Relaxed structures from a DFT study of an adlayer of atomic H on Si-terminated tetragonal WSi2(112)

They can include metastable forms and reference structures, such as a clean host or a free molecule. Learned potentials proposed many of the starting structures, and made any amorphous part.

A slab (HSi60W24), relaxed in rev-vdW-DF2 with the first 48 atoms held:
85
Lattice="12.8777 0 0 -3.2607 9.6582 0 0 0 22.5" pbc="T T F"
Si 3.079 3.092 6
Si 9.518 3.092 6
Si -0.154 6.311 6
Si 6.285 6.311 6
Si 3.051 9.531 6
Si 9.49 9.531 6
Si 5.51 2.3 6.67
Si 11.949 2.3 6.67
Si 2.276 5.519 6.67
Si 8.715 5.519 6.67
Si -0.957 8.739 6.67
Si 5.482 8.739 6.67
W 1.479 1.485 7.322
W 7.918 1.485 7.322
W 4.685 4.705 7.322
W 11.124 4.705 7.322
W 1.451 7.924 7.322
W 7.89 7.924 7.322
Si 3.887 0.671 7.973
Si 10.326 0.671 7.973
Si 0.654 3.89 7.973
Si 7.093 3.89 7.973
Si 3.86 7.109 7.973
Si 10.299 7.109 7.973
Si 3.085 3.098 8.643
Si 9.524 3.098 8.643
Si -0.148 6.317 8.643
Si 6.29 6.317 8.643
Si 3.057 9.537 8.643
Si 9.496 9.537 8.643
W 5.493 2.283 9.294
W 11.932 2.283 9.294
W 2.26 5.503 9.294
W 8.699 5.503 9.294
W -0.973 8.722 9.294
W 5.465 8.722 9.294
Si 1.462 1.468 9.946
Si 7.901 1.468 9.946
Si 4.668 4.688 9.946
Si 11.107 4.688 9.946
Si 1.435 7.907 9.946
Si 7.874 7.907 9.946
Si 3.893 0.676 10.616
Si 10.332 0.676 10.616
Si 0.66 3.896 10.616
Si 7.099 3.896 10.616
Si 3.866 7.115 10.616
Si 10.304 7.115 10.616
W 3.075 3.09 11.271
W 9.518 3.091 11.275
W -0.149 6.306 11.262
W 6.284 6.31 11.275
W 3.051 9.528 11.271
W 9.485 9.534 11.267
Si 5.5 2.298 11.876
Si 11.94 2.3 11.876
Si 2.268 5.519 11.878
Si 8.713 5.518 11.874
Si -0.956 8.737 11.874
Si 5.477 8.737 11.876
Si 1.461 1.454 12.753
Si 7.905 1.454 12.762
Si 4.669 4.674 12.762
Si 11.104 4.688 12.781
Si 1.436 7.893 12.767
Si 7.884 7.891 12.769
W 3.915 0.701 13.184
W 10.355 0.704 13.185
W 0.678 3.919 13.178
W 7.115 3.918 13.171
W 3.893 7.14 13.178
W 10.325 7.133 13.162
Si 3.081 3.048 13.887
Si 9.504 3.072 13.883
Si -0.152 6.273 13.88
Si 6.307 6.255 13.891
Si 3.058 9.487 13.885
Si 9.495 9.479 13.884
Si -0.751 2.223 14.372
Si 5.718 2.217 14.368
Si 2.474 5.432 14.378
Si 5.684 8.646 14.372
Si -0.825 8.676 14.363
Si 8.894 5.439 14.499
H 8.803 5.429 16.004

A slab (HSi60W24), relaxed in rev-vdW-DF2 with the first 48 atoms held:
85
Lattice="12.8777 0 0 -3.2607 9.6582 0 0 0 22.5" pbc="T T F"
Si 3.079 3.092 6
Si 9.518 3.092 6
Si -0.154 6.311 6
Si 6.285 6.311 6
Si 3.051 9.531 6
Si 9.49 9.531 6
Si 5.51 2.3 6.67
Si 11.949 2.3 6.67
Si 2.276 5.519 6.67
Si 8.715 5.519 6.67
Si -0.957 8.739 6.67
Si 5.482 8.739 6.67
W 1.479 1.485 7.322
W 7.918 1.485 7.322
W 4.685 4.705 7.322
W 11.124 4.705 7.322
W 1.451 7.924 7.322
W 7.89 7.924 7.322
Si 3.887 0.671 7.973
Si 10.326 0.671 7.973
Si 0.654 3.89 7.973
Si 7.093 3.89 7.973
Si 3.86 7.109 7.973
Si 10.299 7.109 7.973
Si 3.085 3.098 8.643
Si 9.524 3.098 8.643
Si -0.148 6.317 8.643
Si 6.29 6.317 8.643
Si 3.057 9.537 8.643
Si 9.496 9.537 8.643
W 5.493 2.283 9.294
W 11.932 2.283 9.294
W 2.26 5.503 9.294
W 8.699 5.503 9.294
W -0.973 8.722 9.294
W 5.465 8.722 9.294
Si 1.462 1.468 9.946
Si 7.901 1.468 9.946
Si 4.668 4.688 9.946
Si 11.107 4.688 9.946
Si 1.435 7.907 9.946
Si 7.874 7.907 9.946
Si 3.893 0.676 10.616
Si 10.332 0.676 10.616
Si 0.66 3.896 10.616
Si 7.099 3.896 10.616
Si 3.866 7.115 10.616
Si 10.304 7.115 10.616
W 3.071 3.09 11.274
W 9.517 3.081 11.273
W -0.163 6.308 11.276
W 6.291 6.315 11.299
W 3.044 9.529 11.274
W 9.492 9.53 11.268
Si 5.505 2.291 11.88
Si 11.944 2.294 11.883
Si 2.264 5.519 11.88
Si 8.698 5.527 11.901
Si -0.966 8.739 11.883
Si 5.494 8.718 11.9
Si 7.878 1.467 12.728
Si 4.627 4.657 12.702
Si 11.109 4.664 12.742
Si 7.904 7.933 12.692
Si 1.458 1.456 12.764
Si 1.426 7.894 12.751
W 3.914 0.706 13.182
W 10.36 0.703 13.178
W 0.68 3.927 13.182
W 7.125 3.923 13.188
W 3.898 7.137 13.186
W 10.337 7.141 13.178
Si 9.522 3.018 13.885
Si 3.052 3.091 13.897
Si 6.178 6.2 13.899
Si -0.158 6.292 13.892
Si 2.982 9.537 13.885
Si 9.491 9.491 13.885
Si -0.739 2.225 14.398
Si 5.472 2.458 14.394
Si 9.04 5.338 14.395
Si 2.326 5.583 14.399
H 7.215 7.243 14.439
Si -0.824 8.715 14.4
Si 5.309 9.043 14.393

A slab (H3Si60W24), relaxed in rev-vdW-DF2 with the first 48 atoms held:
87
Lattice="12.8777 0 0 -3.2607 9.6582 0 0 0 22.5" pbc="T T F"
Si 3.079 3.092 6
Si 9.518 3.092 6
Si -0.154 6.311 6
Si 6.285 6.311 6
Si 3.051 9.531 6
Si 9.49 9.531 6
Si 5.51 2.3 6.67
Si 11.949 2.3 6.67
Si 2.276 5.519 6.67
Si 8.715 5.519 6.67
Si -0.957 8.739 6.67
Si 5.482 8.739 6.67
W 1.479 1.485 7.322
W 7.918 1.485 7.322
W 4.685 4.705 7.322
W 11.124 4.705 7.322
W 1.451 7.924 7.322
W 7.89 7.924 7.322
Si 3.887 0.671 7.973
Si 10.326 0.671 7.973
Si 0.654 3.89 7.973
Si 7.093 3.89 7.973
Si 3.86 7.109 7.973
Si 10.299 7.109 7.973
Si 3.085 3.098 8.643
Si 9.524 3.098 8.643
Si -0.148 6.317 8.643
Si 6.29 6.317 8.643
Si 3.057 9.537 8.643
Si 9.496 9.537 8.643
W 5.493 2.283 9.294
W 11.932 2.283 9.294
W 2.26 5.503 9.294
W 8.699 5.503 9.294
W -0.973 8.722 9.294
W 5.465 8.722 9.294
Si 1.462 1.468 9.946
Si 7.901 1.468 9.946
Si 4.668 4.688 9.946
Si 11.107 4.688 9.946
Si 1.435 7.907 9.946
Si 7.874 7.907 9.946
Si 3.893 0.676 10.616
Si 10.332 0.676 10.616
Si 0.66 3.896 10.616
Si 7.099 3.896 10.616
Si 3.866 7.115 10.616
Si 10.304 7.115 10.616
W 3.075 3.098 11.268
W 9.518 3.09 11.274
W -0.144 6.312 11.271
W 6.288 6.309 11.265
W 3.056 9.532 11.258
W 9.489 9.539 11.272
Si 5.506 2.297 11.871
Si 11.941 2.296 11.868
Si 2.269 5.52 11.874
Si 8.707 5.517 11.878
Si -0.954 8.736 11.876
Si 5.48 8.738 11.87
Si 1.471 1.455 12.768
Si 7.9 1.458 12.758
Si 4.66 4.689 12.773
Si 11.097 4.689 12.776
Si 1.434 7.903 12.801
Si 7.88 7.892 12.774
W 10.317 7.122 13.135
W 3.911 0.696 13.166
W 10.358 0.699 13.193
W 0.669 3.916 13.179
W 7.109 3.912 13.171
W 3.884 7.127 13.164
Si 3.057 3.073 13.876
Si 9.489 3.08 13.883
Si -0.179 6.285 13.886
Si 6.297 6.256 13.882
Si 3.042 9.491 13.871
Si 9.508 9.459 13.887
Si 5.592 2.28 14.347
Si 12.08 2.267 14.342
Si 5.593 8.682 14.347
Si 2.401 5.474 14.5
Si 8.873 5.475 14.506
Si -0.864 8.709 14.494
H 2.343 5.45 16.006
H 8.774 5.442 16.01
H -0.923 8.694 16

A slab (H3Si60W24), relaxed in rev-vdW-DF2 with the first 48 atoms held:
87
Lattice="12.8777 0 0 -3.2607 9.6582 0 0 0 22.5" pbc="T T F"
Si 3.079 3.092 6
Si 9.518 3.092 6
Si -0.154 6.311 6
Si 6.285 6.311 6
Si 3.051 9.531 6
Si 9.49 9.531 6
Si 5.51 2.3 6.67
Si 11.949 2.3 6.67
Si 2.276 5.519 6.67
Si 8.715 5.519 6.67
Si -0.957 8.739 6.67
Si 5.482 8.739 6.67
W 1.479 1.485 7.322
W 7.918 1.485 7.322
W 4.685 4.705 7.322
W 11.124 4.705 7.322
W 1.451 7.924 7.322
W 7.89 7.924 7.322
Si 3.887 0.671 7.973
Si 10.326 0.671 7.973
Si 0.654 3.89 7.973
Si 7.093 3.89 7.973
Si 3.86 7.109 7.973
Si 10.299 7.109 7.973
Si 3.085 3.098 8.643
Si 9.524 3.098 8.643
Si -0.148 6.317 8.643
Si 6.29 6.317 8.643
Si 3.057 9.537 8.643
Si 9.496 9.537 8.643
W 5.493 2.283 9.294
W 11.932 2.283 9.294
W 2.26 5.503 9.294
W 8.699 5.503 9.294
W -0.973 8.722 9.294
W 5.465 8.722 9.294
Si 1.462 1.468 9.946
Si 7.901 1.468 9.946
Si 4.668 4.688 9.946
Si 11.107 4.688 9.946
Si 1.435 7.907 9.946
Si 7.874 7.907 9.946
Si 3.893 0.676 10.616
Si 10.332 0.676 10.616
Si 0.66 3.896 10.616
Si 7.099 3.896 10.616
Si 3.866 7.115 10.616
Si 10.304 7.115 10.616
W 3.089 3.088 11.27
W 9.512 3.1 11.273
W -0.16 6.319 11.273
W 6.295 6.307 11.27
W 3.045 9.539 11.273
W 9.5 9.527 11.27
Si 5.499 2.299 11.873
Si 11.947 2.296 11.877
Si 2.275 5.515 11.877
Si 8.705 5.518 11.873
Si -0.967 8.737 11.873
Si 5.481 8.734 11.877
Si 1.456 1.47 12.778
Si 7.91 1.457 12.758
Si 4.662 4.69 12.778
Si 11.116 4.676 12.758
Si 1.444 7.896 12.758
Si 7.867 7.909 12.778
W 10.341 0.686 13.135
W 0.669 3.906 13.135
W 3.874 7.125 13.135
W 3.913 0.698 13.192
W 7.119 3.917 13.192
W 10.324 7.137 13.192
Si 9.54 3.02 13.889
Si 3.036 3.085 13.881
Si -0.132 6.24 13.889
Si 6.241 6.305 13.881
Si 3.074 9.459 13.889
Si 9.447 9.524 13.881
Si 5.651 2.239 14.356
Si 8.856 5.458 14.356
Si -0.816 8.678 14.356
Si 12.057 2.28 14.499
Si 2.385 5.5 14.499
Si 5.591 8.719 14.499
H 11.985 2.239 16.004
H 2.313 5.458 16.004
H 5.519 8.677 16.004

A slab (H6Si60W24), relaxed in rev-vdW-DF2 with the first 48 atoms held:
90
Lattice="12.8777 0 0 -3.2607 9.6582 0 0 0 22.5" pbc="T T F"
Si 3.079 3.092 6
Si 9.518 3.092 6
Si -0.154 6.311 6
Si 6.285 6.311 6
Si 3.051 9.531 6
Si 9.49 9.531 6
Si 5.51 2.3 6.67
Si 11.949 2.3 6.67
Si 2.276 5.519 6.67
Si 8.715 5.519 6.67
Si -0.957 8.739 6.67
Si 5.482 8.739 6.67
W 1.479 1.485 7.322
W 7.918 1.485 7.322
W 4.685 4.705 7.322
W 11.124 4.705 7.322
W 1.451 7.924 7.322
W 7.89 7.924 7.322
Si 3.887 0.671 7.973
Si 10.326 0.671 7.973
Si 0.654 3.89 7.973
Si 7.093 3.89 7.973
Si 3.86 7.109 7.973
Si 10.299 7.109 7.973
Si 3.085 3.098 8.643
Si 9.524 3.098 8.643
Si -0.148 6.317 8.643
Si 6.29 6.317 8.643
Si 3.057 9.537 8.643
Si 9.496 9.537 8.643
W 5.493 2.283 9.294
W 11.932 2.283 9.294
W 2.26 5.503 9.294
W 8.699 5.503 9.294
W -0.973 8.722 9.294
W 5.465 8.722 9.294
Si 1.462 1.468 9.946
Si 7.901 1.468 9.946
Si 4.668 4.688 9.946
Si 11.107 4.688 9.946
Si 1.435 7.907 9.946
Si 7.874 7.907 9.946
Si 3.893 0.676 10.616
Si 10.332 0.676 10.616
Si 0.66 3.896 10.616
Si 7.099 3.896 10.616
Si 3.866 7.115 10.616
Si 10.304 7.115 10.616
W 3.086 3.1 11.261
W 9.525 3.1 11.261
W -0.147 6.319 11.262
W 6.292 6.319 11.262
W 3.059 9.539 11.262
W 9.498 9.539 11.262
Si 5.507 2.299 11.887
Si 11.946 2.299 11.888
Si 2.274 5.518 11.888
Si 8.713 5.518 11.888
Si -0.959 8.737 11.887
Si 5.48 8.737 11.888
Si 1.46 1.468 12.785
Si 7.899 1.467 12.785
Si 4.665 4.687 12.787
Si 11.104 4.687 12.787
Si 1.432 7.907 12.787
Si 7.871 7.907 12.786
W 3.904 0.687 13.139
W 10.342 0.687 13.14
W 0.671 3.906 13.139
W 7.109 3.906 13.139
W 3.876 7.125 13.139
W 10.315 7.125 13.139
Si 3.048 3.061 13.877
Si 9.486 3.061 13.877
Si -0.185 6.281 13.878
Si 6.254 6.281 13.878
Si 3.021 9.501 13.877
Si 9.46 9.501 13.878
Si 5.542 2.34 14.505
Si 11.981 2.341 14.505
Si 2.308 5.56 14.506
Si 8.747 5.56 14.506
Si -0.925 8.78 14.505
Si 5.514 8.78 14.505
H 5.485 2.29 16.012
H 11.925 2.292 16.012
H 2.255 5.504 16.012
H 8.694 5.508 16.012
H -0.979 8.728 16.012
H 5.46 8.729 16.012

A slab (H6Si60W24), relaxed in rev-vdW-DF2 with the first 48 atoms held:
90
Lattice="12.8777 0 0 -3.2607 9.6582 0 0 0 22.5" pbc="T T F"
Si 3.079 3.092 6
Si 9.518 3.092 6
Si -0.154 6.311 6
Si 6.285 6.311 6
Si 3.051 9.531 6
Si 9.49 9.531 6
Si 5.51 2.3 6.67
Si 11.949 2.3 6.67
Si 2.276 5.519 6.67
Si 8.715 5.519 6.67
Si -0.957 8.739 6.67
Si 5.482 8.739 6.67
W 1.479 1.485 7.322
W 7.918 1.485 7.322
W 4.685 4.705 7.322
W 11.124 4.705 7.322
W 1.451 7.924 7.322
W 7.89 7.924 7.322
Si 3.887 0.671 7.973
Si 10.326 0.671 7.973
Si 0.654 3.89 7.973
Si 7.093 3.89 7.973
Si 3.86 7.109 7.973
Si 10.299 7.109 7.973
Si 3.085 3.098 8.643
Si 9.524 3.098 8.643
Si -0.148 6.317 8.643
Si 6.29 6.317 8.643
Si 3.057 9.537 8.643
Si 9.496 9.537 8.643
W 5.493 2.283 9.294
W 11.932 2.283 9.294
W 2.26 5.503 9.294
W 8.699 5.503 9.294
W -0.973 8.722 9.294
W 5.465 8.722 9.294
Si 1.462 1.468 9.946
Si 7.901 1.468 9.946
Si 4.668 4.688 9.946
Si 11.107 4.688 9.946
Si 1.435 7.907 9.946
Si 7.874 7.907 9.946
Si 3.893 0.676 10.616
Si 10.332 0.676 10.616
Si 0.66 3.896 10.616
Si 7.099 3.896 10.616
Si 3.866 7.115 10.616
Si 10.304 7.115 10.616
W 3.066 3.107 11.278
W 9.532 3.09 11.271
W -0.139 6.3 11.274
W 6.289 6.315 11.264
W 3.056 9.534 11.262
W 9.489 9.546 11.272
Si 5.509 2.295 11.879
Si 11.94 2.3 11.886
Si 2.267 5.515 11.885
Si 8.716 5.516 11.881
Si -0.958 8.74 11.878
Si 5.479 8.736 11.868
Si 1.466 1.458 12.791
Si 7.888 1.468 12.773
Si 4.671 4.691 12.778
Si 11.102 4.687 12.799
Si 1.439 7.904 12.788
Si 7.879 7.894 12.766
W 3.899 0.689 13.138
W 7.107 3.902 13.136
W 10.32 7.125 13.135
W 10.341 0.687 13.169
W 3.889 7.135 13.167
W 0.672 3.909 13.256
Si 3.093 3.055 13.886
Si 9.483 3.064 13.882
Si 6.296 6.245 13.883
Si -0.176 6.308 13.879
Si 2.997 9.522 13.878
Si 9.487 9.472 13.879
Si 5.539 8.736 14.328
Si 12.06 2.207 14.507
Si 5.555 2.336 14.501
Si 2.405 5.514 14.502
Si 8.815 5.497 14.493
Si -0.848 8.715 14.503
H 0.477 3.71 14.981
H 11.983 2.178 16.005
H 5.515 2.272 16.006
H 2.329 5.482 16.007
H 8.746 5.473 15.999
H -0.927 8.687 16.008

A slab (H6Si60W24), relaxed in rev-vdW-DF2 with the first 48 atoms held:
90
Lattice="12.8777 0 0 -3.2607 9.6582 0 0 0 22.5" pbc="T T F"
Si 3.079 3.092 6
Si 9.518 3.092 6
Si -0.154 6.311 6
Si 6.285 6.311 6
Si 3.051 9.531 6
Si 9.49 9.531 6
Si 5.51 2.3 6.67
Si 11.949 2.3 6.67
Si 2.276 5.519 6.67
Si 8.715 5.519 6.67
Si -0.957 8.739 6.67
Si 5.482 8.739 6.67
W 1.479 1.485 7.322
W 7.918 1.485 7.322
W 4.685 4.705 7.322
W 11.124 4.705 7.322
W 1.451 7.924 7.322
W 7.89 7.924 7.322
Si 3.887 0.671 7.973
Si 10.326 0.671 7.973
Si 0.654 3.89 7.973
Si 7.093 3.89 7.973
Si 3.86 7.109 7.973
Si 10.299 7.109 7.973
Si 3.085 3.098 8.643
Si 9.524 3.098 8.643
Si -0.148 6.317 8.643
Si 6.29 6.317 8.643
Si 3.057 9.537 8.643
Si 9.496 9.537 8.643
W 5.493 2.283 9.294
W 11.932 2.283 9.294
W 2.26 5.503 9.294
W 8.699 5.503 9.294
W -0.973 8.722 9.294
W 5.465 8.722 9.294
Si 1.462 1.468 9.946
Si 7.901 1.468 9.946
Si 4.668 4.688 9.946
Si 11.107 4.688 9.946
Si 1.435 7.907 9.946
Si 7.874 7.907 9.946
Si 3.893 0.676 10.616
Si 10.332 0.676 10.616
Si 0.66 3.896 10.616
Si 7.099 3.896 10.616
Si 3.866 7.115 10.616
Si 10.304 7.115 10.616
W 3.087 3.081 11.268
W 9.526 3.099 11.265
W -0.147 6.322 11.263
W 6.28 6.32 11.264
W 3.039 9.535 11.278
W 9.504 9.541 11.27
Si 5.509 2.29 11.886
Si 11.944 2.3 11.883
Si 2.275 5.517 11.872
Si 8.712 5.519 11.88
Si -0.963 8.739 11.886
Si 5.484 8.732 11.884
Si 1.455 1.473 12.787
Si 7.896 1.474 12.792
Si 4.676 4.684 12.767
Si 11.095 4.683 12.793
Si 1.429 7.911 12.769
Si 7.859 7.905 12.803
W 10.341 0.688 13.137
W 7.117 3.91 13.133
W 10.304 7.121 13.125
W 3.908 0.686 13.249
W 0.679 3.915 13.17
W 3.885 7.126 13.178
Si 3.067 3.089 13.869
Si 9.476 3.069 13.887
Si -0.221 6.308 13.871
Si 6.257 6.288 13.882
Si 3.042 9.529 13.885
Si 9.451 9.503 13.882
Si 2.25 5.616 14.345
Si 11.958 2.33 14.495
Si 5.475 2.497 14.508
Si 8.705 5.606 14.495
Si -0.974 8.754 14.499
Si 5.427 8.91 14.518
H 3.654 0.536 14.973
H 11.938 2.304 16.003
H 5.402 2.423 16.011
H 8.663 5.553 16.002
H -1.003 8.687 15.998
H 5.388 8.813 16.023

A slab (H6Si60W24), relaxed in rev-vdW-DF2 with the first 48 atoms held:
90
Lattice="12.8777 0 0 -3.2607 9.6582 0 0 0 22.5" pbc="T T F"
Si 3.079 3.092 6
Si 9.518 3.092 6
Si -0.154 6.311 6
Si 6.285 6.311 6
Si 3.051 9.531 6
Si 9.49 9.531 6
Si 5.51 2.3 6.67
Si 11.949 2.3 6.67
Si 2.276 5.519 6.67
Si 8.715 5.519 6.67
Si -0.957 8.739 6.67
Si 5.482 8.739 6.67
W 1.479 1.485 7.322
W 7.918 1.485 7.322
W 4.685 4.705 7.322
W 11.124 4.705 7.322
W 1.451 7.924 7.322
W 7.89 7.924 7.322
Si 3.887 0.671 7.973
Si 10.326 0.671 7.973
Si 0.654 3.89 7.973
Si 7.093 3.89 7.973
Si 3.86 7.109 7.973
Si 10.299 7.109 7.973
Si 3.085 3.098 8.643
Si 9.524 3.098 8.643
Si -0.148 6.317 8.643
Si 6.29 6.317 8.643
Si 3.057 9.537 8.643
Si 9.496 9.537 8.643
W 5.493 2.283 9.294
W 11.932 2.283 9.294
W 2.26 5.503 9.294
W 8.699 5.503 9.294
W -0.973 8.722 9.294
W 5.465 8.722 9.294
Si 1.462 1.468 9.946
Si 7.901 1.468 9.946
Si 4.668 4.688 9.946
Si 11.107 4.688 9.946
Si 1.435 7.907 9.946
Si 7.874 7.907 9.946
Si 3.893 0.676 10.616
Si 10.332 0.676 10.616
Si 0.66 3.896 10.616
Si 7.099 3.896 10.616
Si 3.866 7.115 10.616
Si 10.304 7.115 10.616
W 3.067 3.096 11.278
W 9.532 3.102 11.269
W -0.147 6.301 11.268
W 6.293 6.318 11.265
W 3.047 9.54 11.263
W 9.497 9.541 11.263
Si 5.511 2.293 11.884
Si 11.942 2.3 11.886
Si 2.276 5.509 11.886
Si 8.711 5.519 11.883
Si -0.958 8.736 11.873
Si 5.479 8.738 11.88
Si 1.456 1.472 12.767
Si 7.886 1.466 12.804
Si 4.663 4.693 12.792
Si 11.098 4.694 12.787
Si 1.442 7.904 12.767
Si 7.861 7.903 12.794
W 10.331 0.683 13.125
W 7.107 3.908 13.136
W 3.883 7.13 13.133
W 3.911 0.688 13.178
W 10.323 7.136 13.17
W 0.674 3.906 13.251
Si 3.067 3.09 13.885
Si 9.478 3.064 13.882
Si -0.168 6.307 13.869
Si 6.242 6.288 13.887
Si 3.022 9.507 13.882
Si 9.423 9.528 13.87
Si -0.982 8.832 14.346
Si 11.936 2.309 14.501
Si 5.449 2.477 14.518
Si 8.726 5.547 14.496
Si 2.24 5.718 14.507
Si 5.47 8.828 14.494
H 0.432 3.748 14.975
H 11.904 2.244 15.999
H 5.412 2.376 16.023
H 8.705 5.524 16.003
H 2.167 5.644 16.01
H 5.428 8.774 16.001

A slab (H9Si60W24), relaxed in rev-vdW-DF2 with the first 48 atoms held:
93
Lattice="12.8777 0 0 -3.2607 9.6582 0 0 0 22.5" pbc="T T F"
Si 3.079 3.092 6
Si 9.518 3.092 6
Si -0.154 6.311 6
Si 6.285 6.311 6
Si 3.051 9.531 6
Si 9.49 9.531 6
Si 5.51 2.3 6.67
Si 11.949 2.3 6.67
Si 2.276 5.519 6.67
Si 8.715 5.519 6.67
Si -0.957 8.739 6.67
Si 5.482 8.739 6.67
W 1.479 1.485 7.322
W 7.918 1.485 7.322
W 4.685 4.705 7.322
W 11.124 4.705 7.322
W 1.451 7.924 7.322
W 7.89 7.924 7.322
Si 3.887 0.671 7.973
Si 10.326 0.671 7.973
Si 0.654 3.89 7.973
Si 7.093 3.89 7.973
Si 3.86 7.109 7.973
Si 10.299 7.109 7.973
Si 3.085 3.098 8.643
Si 9.524 3.098 8.643
Si -0.148 6.317 8.643
Si 6.29 6.317 8.643
Si 3.057 9.537 8.643
Si 9.496 9.537 8.643
W 5.493 2.283 9.294
W 11.932 2.283 9.294
W 2.26 5.503 9.294
W 8.699 5.503 9.294
W -0.973 8.722 9.294
W 5.465 8.722 9.294
Si 1.462 1.468 9.946
Si 7.901 1.468 9.946
Si 4.668 4.688 9.946
Si 11.107 4.688 9.946
Si 1.435 7.907 9.946
Si 7.874 7.907 9.946
Si 3.893 0.676 10.616
Si 10.332 0.676 10.616
Si 0.66 3.896 10.616
Si 7.099 3.896 10.616
Si 3.866 7.115 10.616
Si 10.304 7.115 10.616
W 3.069 3.109 11.28
W 9.535 3.078 11.273
W -0.137 6.298 11.273
W 6.274 6.329 11.28
W 3.069 9.517 11.273
W 9.48 9.548 11.28
Si 5.515 2.296 11.878
Si 11.936 2.301 11.893
Si 2.264 5.52 11.894
Si 8.72 5.516 11.878
Si -0.952 8.735 11.878
Si 5.469 8.739 11.893
Si 1.476 1.46 12.771
Si 7.901 1.459 12.797
Si 4.682 4.68 12.77
Si 11.107 4.679 12.797
Si 1.435 7.898 12.797
Si 7.887 7.899 12.771
W 3.907 0.686 13.136
W 7.113 3.905 13.136
W 10.319 7.125 13.136
W 10.345 0.692 13.235
W 0.673 3.911 13.235
W 3.879 7.131 13.235
Si 3.111 3.019 13.884
Si 9.491 3.068 13.876
Si 6.317 6.238 13.884
Si -0.18 6.288 13.876
Si 3.025 9.507 13.876
Si 9.523 9.458 13.884
Si -0.711 2.144 14.499
Si 5.684 2.225 14.5
Si 2.495 5.364 14.5
Si 8.89 5.444 14.5
Si 5.701 8.583 14.499
Si -0.782 8.664 14.5
H 10.17 0.469 14.961
H 0.498 3.688 14.961
H 3.704 6.907 14.961
H 12.058 2.139 15.995
H 5.603 2.204 16.005
H 2.386 5.359 15.995
H 8.81 5.426 16.006
H -0.862 8.643 16.006
H 5.591 8.578 15.995

A slab (H9Si60W24), relaxed in rev-vdW-DF2 with the first 48 atoms held:
93
Lattice="12.8777 0 0 -3.2607 9.6582 0 0 0 22.5" pbc="T T F"
Si 3.079 3.092 6
Si 9.518 3.092 6
Si -0.154 6.311 6
Si 6.285 6.311 6
Si 3.051 9.531 6
Si 9.49 9.531 6
Si 5.51 2.3 6.67
Si 11.949 2.3 6.67
Si 2.276 5.519 6.67
Si 8.715 5.519 6.67
Si -0.957 8.739 6.67
Si 5.482 8.739 6.67
W 1.479 1.485 7.322
W 7.918 1.485 7.322
W 4.685 4.705 7.322
W 11.124 4.705 7.322
W 1.451 7.924 7.322
W 7.89 7.924 7.322
Si 3.887 0.671 7.973
Si 10.326 0.671 7.973
Si 0.654 3.89 7.973
Si 7.093 3.89 7.973
Si 3.86 7.109 7.973
Si 10.299 7.109 7.973
Si 3.085 3.098 8.643
Si 9.524 3.098 8.643
Si -0.148 6.317 8.643
Si 6.29 6.317 8.643
Si 3.057 9.537 8.643
Si 9.496 9.537 8.643
W 5.493 2.283 9.294
W 11.932 2.283 9.294
W 2.26 5.503 9.294
W 8.699 5.503 9.294
W -0.973 8.722 9.294
W 5.465 8.722 9.294
Si 1.462 1.468 9.946
Si 7.901 1.468 9.946
Si 4.668 4.688 9.946
Si 11.107 4.688 9.946
Si 1.435 7.907 9.946
Si 7.874 7.907 9.946
Si 3.893 0.676 10.616
Si 10.332 0.676 10.616
Si 0.66 3.896 10.616
Si 7.099 3.896 10.616
Si 3.866 7.115 10.616
Si 10.304 7.115 10.616
W 3.093 3.103 11.27
W 9.513 3.085 11.282
W -0.145 6.314 11.266
W 6.28 6.312 11.287
W 3.07 9.524 11.278
W 9.476 9.539 11.275
Si 5.51 2.303 11.889
Si 11.942 2.291 11.886
Si 2.275 5.517 11.887
Si 8.704 5.516 11.894
Si -0.955 8.732 11.88
Si 5.468 8.742 11.901
Si 11.123 4.689 12.747
Si 1.459 1.464 12.776
Si 7.908 1.454 12.812
Si 4.662 4.673 12.805
Si 1.416 7.899 12.803
Si 7.901 7.904 12.768
W 3.893 0.682 13.126
W 0.668 3.902 13.126
W 10.326 7.128 13.138
W 10.358 0.698 13.246
W 7.114 3.908 13.243
W 3.866 7.124 13.235
Si 3.055 3.037 13.887
Si 9.543 3.072 13.873
Si -0.19 6.263 13.888
Si 6.309 6.26 13.873
Si 3.021 9.496 13.884
Si 9.51 9.481 13.89
Si 5.631 2.184 14.502
Si -0.733 2.263 14.509
Si 9.005 5.409 14.519
Si 2.311 5.48 14.492
Si 5.744 8.548 14.51
Si -0.881 8.751 14.494
H 10.136 0.464 14.967
H 6.994 3.639 14.968
H 3.797 6.862 14.962
H 5.546 2.18 16
H 12.051 2.211 16.013
H 8.867 5.386 16.02
H 2.265 5.452 15.992
H 5.603 8.559 16.002
H -0.923 8.696 16
